Relaxed structures from a DFT study of AlCl3 adsorbed on amorphous Al2O3 with 7.2 F per nm²

They can include metastable forms and reference structures, such as a clean host or a free molecule. Learned potentials proposed many of the starting structures, and made any amorphous part.

A slab (Al37Cl3F8H6O53), relaxed in r2SCAN+rVV10 with the first 52 atoms held:
107
Lattice="10.3634 0 0 -0.0736 10.699 0 0 0 32" pbc="T T F"
H 0.559 4.656 5
H 9.607 0.713 5.199
H 5.632 10.403 5.731
O 0.467 5.129 5.829
O 9.748 10.666 5.761
H 9.216 6.821 6.071
O 5.081 10.394 6.52
H 5.85 3.325 6.611
H 1.074 0.032 6.696
O 8.667 6.339 6.703
O 9.895 2.857 6.856
O 7.309 9.059 6.923
O 7.394 1.112 7.008
O 5.21 2.731 7.013
O 2.407 3.369 7.13
Al 9.449 4.684 7.081
Al 1.776 5.05 7.104
O 2.843 6.349 7.106
Al 8.641 10.293 7.097
O 1.708 0.529 7.281
Al 1.059 2.227 7.485
Al 5.694 1.061 7.626
O 7.882 4.029 7.639
O 9.609 8.793 7.656
Al 8.473 2.212 7.85
Al 5.698 9.097 7.78
Al 8.071 7.673 7.858
O 3.776 9.044 8.201
Al 3.864 3.176 8.336
O 0.419 4.942 8.326
O 9.387 0.712 8.424
Al 3.141 7.388 8.432
O 4.031 1.361 8.509
O 6.329 7.542 8.528
Al 2.936 10.63 8.5
O 5.972 10.427 8.972
Al 6.879 4.149 9.114
O 0.801 2.328 9.245
O 5.134 4.168 9.174
Al 10.305 8.272 9.16
O 1.593 7.613 9.329
O 9.011 7.104 9.36
O 7.605 2.534 9.503
O 2.728 4.054 9.619
Al 0.226 0.58 9.739
O 4.096 6.629 9.674
Al 0.954 4.024 9.782
O 1.936 10.629 9.955
O 7.274 5.504 10.122
Al 5.875 6.843 10.183
O 9.971 9.604 10.252
Al 4.009 4.947 10.604
Al 8.876 5.947 10.7
Al 5.903 10.087 10.682
O 10.065 4.605 10.877
Al 8.137 1.842 11.037
Al 1.985 7.245 11.042
O 9.813 1.26 11.243
O 6.351 8.364 11.205
O 7.029 0.553 11.474
O 2.477 5.635 11.518
O 5.215 5.711 11.647
O 0.304 7.447 11.655
Al 2.605 10.425 11.694
O 4.47 10.543 11.659
Al 10.08 9.142 11.904
O 2.763 8.535 11.979
O 8.056 3.24 12.098
O 5.244 2.461 12.321
O 2.312 1.424 12.352
O 8.624 5.933 12.504
O 0.892 10.19 12.601
Al 9.548 4.303 12.686
Al 0.462 1.208 12.767
Al 5.74 0.688 12.934
F 0.407 3.001 12.924
Al 7.055 8.418 12.936
O 8.842 8.55 12.972
Al 3.635 2.325 13.076
Al 6.66 3.153 13.198
Al 2.271 5.234 13.261
Al 9.968 6.952 13.348
Al 5.139 5.915 13.393
O 3.261 3.9 13.534
O 0.56 5.43 13.459
O 6.613 9.948 13.644
Al 2.768 8.137 13.725
O 3.475 6.522 13.849
O 6.486 7.027 13.839
O 6.189 4.619 14
F 4.297 1.016 14.064
O 9.512 1.18 14.112
O 6.881 1.663 14.082
F 1.064 7.874 14.147
O 8.755 4.104 14.357
Al 7.655 5.622 14.428
Al 7.917 0.303 14.488
F 3.431 9.335 14.613
F 9.012 6.746 14.85
Al 9.494 2.7 15.122
F 0.66 2.92 15.695
F 8.102 10.395 15.996
F 8.377 2.559 16.489
Cl 5.249 2.613 16.816
Cl 7.265 5.497 16.752
Al 7.087 3.373 17.435
Cl 7.673 3.299 19.421

A slab (Al37Cl3F8H6O53), relaxed in r2SCAN+rVV10 with the first 52 atoms held:
107
Lattice="10.3634 0 0 -0.0736 10.699 0 0 0 32" pbc="T T F"
H 0.559 4.656 5
H 9.607 0.713 5.199
H 5.632 10.403 5.731
O 0.467 5.129 5.829
O 9.748 10.666 5.761
H 9.216 6.821 6.071
O 5.081 10.394 6.52
H 5.85 3.325 6.611
H 1.074 0.032 6.696
O 8.667 6.339 6.703
O 9.895 2.857 6.856
O 7.309 9.059 6.923
O 7.394 1.112 7.008
O 5.21 2.731 7.013
O 2.407 3.369 7.13
Al 9.449 4.684 7.081
Al 1.776 5.05 7.104
O 2.843 6.349 7.106
Al 8.641 10.293 7.097
O 1.708 0.529 7.281
Al 1.059 2.227 7.485
Al 5.694 1.061 7.626
O 7.882 4.029 7.639
O 9.609 8.793 7.656
Al 8.473 2.212 7.85
Al 5.698 9.097 7.78
Al 8.071 7.673 7.858
O 3.776 9.044 8.201
Al 3.864 3.176 8.336
O 0.419 4.942 8.326
O 9.387 0.712 8.424
Al 3.141 7.388 8.432
O 4.031 1.361 8.509
O 6.329 7.542 8.528
Al 2.936 10.63 8.5
O 5.972 10.427 8.972
Al 6.879 4.149 9.114
O 0.801 2.328 9.245
O 5.134 4.168 9.174
Al 10.305 8.272 9.16
O 1.593 7.613 9.329
O 9.011 7.104 9.36
O 7.605 2.534 9.503
O 2.728 4.054 9.619
Al 0.226 0.58 9.739
O 4.096 6.629 9.674
Al 0.954 4.024 9.782
O 1.936 10.629 9.955
O 7.274 5.504 10.122
Al 5.875 6.843 10.183
O 9.971 9.604 10.252
Al 4.009 4.947 10.604
Al 8.882 5.931 10.709
Al 5.883 10.112 10.677
O 10.068 4.588 10.899
Al 2.001 7.235 11.036
Al 8.129 1.855 11.053
O 9.808 1.272 11.229
O 6.336 8.398 11.186
O 7.005 0.573 11.475
O 2.487 5.625 11.534
O 5.217 5.714 11.643
O 0.315 7.429 11.644
Al 2.601 10.432 11.69
O 4.459 10.568 11.663
Al 10.09 9.133 11.896
O 2.776 8.53 11.965
O 8.045 3.246 12.133
O 2.29 1.435 12.333
O 5.215 2.521 12.322
O 8.622 5.899 12.535
O 0.907 10.176 12.587
Al 9.536 4.276 12.747
Al 0.441 1.187 12.755
Al 5.737 0.719 12.931
Al 7.061 8.498 12.897
O 8.841 8.522 12.924
F 0.375 2.972 13.008
Al 3.605 2.336 13.066
Al 6.633 3.199 13.228
Al 2.268 5.229 13.279
Al 9.983 6.943 13.322
Al 5.147 5.974 13.379
O 0.553 5.412 13.474
O 3.198 3.873 13.613
Al 2.769 8.146 13.713
O 6.614 9.998 13.681
O 3.476 6.531 13.847
O 6.495 7.087 13.75
O 9.482 1.091 14.037
O 6.17 4.679 14.043
F 4.277 1.039 14.058
O 6.822 1.688 14.077
F 1.068 7.87 14.129
Al 7.649 5.693 14.404
O 8.676 4.07 14.453
Al 7.881 0.364 14.631
F 3.414 9.357 14.595
F 9.066 6.757 14.838
Al 9.336 2.557 15.154
F 8.254 9.579 15.622
F 0.403 2.834 15.92
F 8.27 1.51 16.104
Cl 6.991 6.411 16.616
Al 7.553 8.591 16.958
Cl 5.744 9.621 17.191
Cl 9.066 8.555 18.383
